Relaxed surfaces of Ca3TlN3 (P4/mmm)

Miller indices refer to the conventional cell with roughly a = 3.6 Å, c = 9.3 Å. A slab's termination, or an adsorbate's site, needn't be the most stable one. Unless it was free, the lattice is the bulk crystal's, which may come from another functional.

A (110) slab (15 Ca, 15 N and 5 Tl atoms), relaxed in r2SCAN:
35
Lattice="5.0171 0 0 0 9.4728 0 0 0 25.0543" pbc="T T F"
Tl 2.509 4.736 7.323
Ca 0 2.26 7.533
N 2.509 2.695 7.483
N 2.509 6.777 7.483
Ca 0 7.212 7.533
Ca 2.509 0 7.581
N 0 0 7.657
N 2.509 0 10.009
Ca 2.509 2.331 10.019
N 0 2.68 9.988
Tl 0 4.736 10.028
N 0 6.793 9.988
Ca 2.509 7.141 10.019
Ca 0 0 10.052
N 0 0 12.527
Ca 2.509 0 12.527
Ca 0 2.329 12.527
N 2.509 2.672 12.527
Tl 2.509 4.736 12.527
N 2.509 6.8 12.527
Ca 0 7.143 12.527
Ca 0 0 15.002
N 2.509 0 15.045
Ca 2.509 2.331 15.036
Tl 0 4.736 15.027
Ca 2.509 7.141 15.036
N 0 2.68 15.067
N 0 6.793 15.067
N 0 0 17.397
Ca 2.509 0 17.474
Ca 0 2.26 17.521
Ca 0 7.212 17.521
N 2.509 2.695 17.572
N 2.509 6.777 17.572
Tl 2.509 4.736 17.731

A (210) slab (42 Ca, 42 N and 14 Tl atoms), relaxed in r2SCAN:
98
Lattice="7.9328 0 0 0 18.9455 0 0 0 26.1259" pbc="T T F"
Ca 0.989 11.995 7.601
Ca 1.235 16.618 7.735
Ca 3.691 0.634 7.885
Tl 3.446 13.98 7.993
Tl 3.323 4.862 8.115
N 3.19 11.899 8.181
N 3.364 16.023 8.215
N 3.526 2.854 8.349
N 3.465 6.847 8.402
Ca 3.446 9.276 8.462
N 1.972 18.399 9.043
N 5.489 0.166 9.121
Ca 5.508 16.737 9.072
Ca 5.553 11.65 9.151
Ca 5.67 2.509 9.318
Ca 5.667 7.12 9.276
N 5.581 9.39 9.307
N 0.017 11.942 9.568
N 0.004 16.435 9.586
Ca 7.708 0.165 9.902
Tl 0.112 4.754 9.895
N 0.037 2.708 10.018
Tl 7.762 14.186 10.035
N 2.43 0.031 10.061
N 7.922 6.769 10.074
Ca 7.873 9.382 10.079
Ca 2.405 2.48 10.594
N 2.366 9.426 10.589
Ca 2.364 11.76 10.616
Ca 2.394 16.515 10.616
Ca 2.382 7.091 10.661
Tl 4.833 14.235 11.336
N 4.737 16.352 11.335
N 4.737 12.138 11.39
Ca 4.841 0.045 11.5
N 4.775 2.685 11.546
N 4.774 6.816 11.614
Ca 4.771 9.411 11.568
Tl 4.725 4.76 11.666
N 7.21 0.041 12.182
Ca 7.171 16.63 12.152
Ca 7.141 11.786 12.254
Ca 7.203 2.385 12.38
Ca 7.166 7.115 12.433
N 7.198 9.46 12.413
Ca 1.653 9.46 12.911
Tl 1.485 14.203 12.9
N 1.581 16.316 12.922
N 1.544 12.097 13.034
N 1.63 2.624 13.092
Tl 1.688 4.731 13.226
N 1.592 6.843 13.203
Ca 1.52 18.933 13.215
Ca 3.903 11.858 13.745
Ca 3.94 16.588 13.693
N 3.908 18.932 13.713
Ca 3.965 2.313 13.872
N 3.896 9.514 13.944
Ca 3.935 7.157 13.974
Tl 6.381 14.233 14.46
N 6.332 16.289 14.512
Ca 6.264 9.518 14.626
N 6.331 12.158 14.579
Ca 6.334 18.884 14.558
N 6.369 2.665 14.736
Tl 6.273 4.762 14.79
N 6.369 6.879 14.791
Ca 0.81 2.287 15.51
Ca 0.779 7.042 15.51
Ca 0.769 11.953 15.532
Ca 0.791 16.564 15.464
N 0.807 18.899 15.537
Ca 3.233 18.855 16.047
Tl 3.344 4.713 16.091
N 0.744 9.504 16.064
N 3.136 12.181 16.108
N 3.184 16.241 16.052
Ca 3.398 9.638 16.224
Tl 3.061 14.227 16.231
N 3.169 6.962 16.539
N 3.156 2.469 16.558
Ca 5.435 11.982 16.808
Ca 5.439 16.593 16.85
N 5.525 18.863 16.819
Ca 5.553 2.177 16.975
N 5.617 9.639 17.005
Ca 5.598 7.264 17.054
N 1.201 8.927 17.083
N 7.641 16.319 17.724
Ca 7.66 18.749 17.664
N 7.58 12.327 17.777
N 7.915 2.427 17.945
N 7.741 6.55 17.911
Tl 7.783 14.335 18.011
Tl 7.66 4.507 18.133
Ca 7.415 10.107 18.24
Ca 1.938 7.145 18.391
Ca 2.184 2.522 18.524
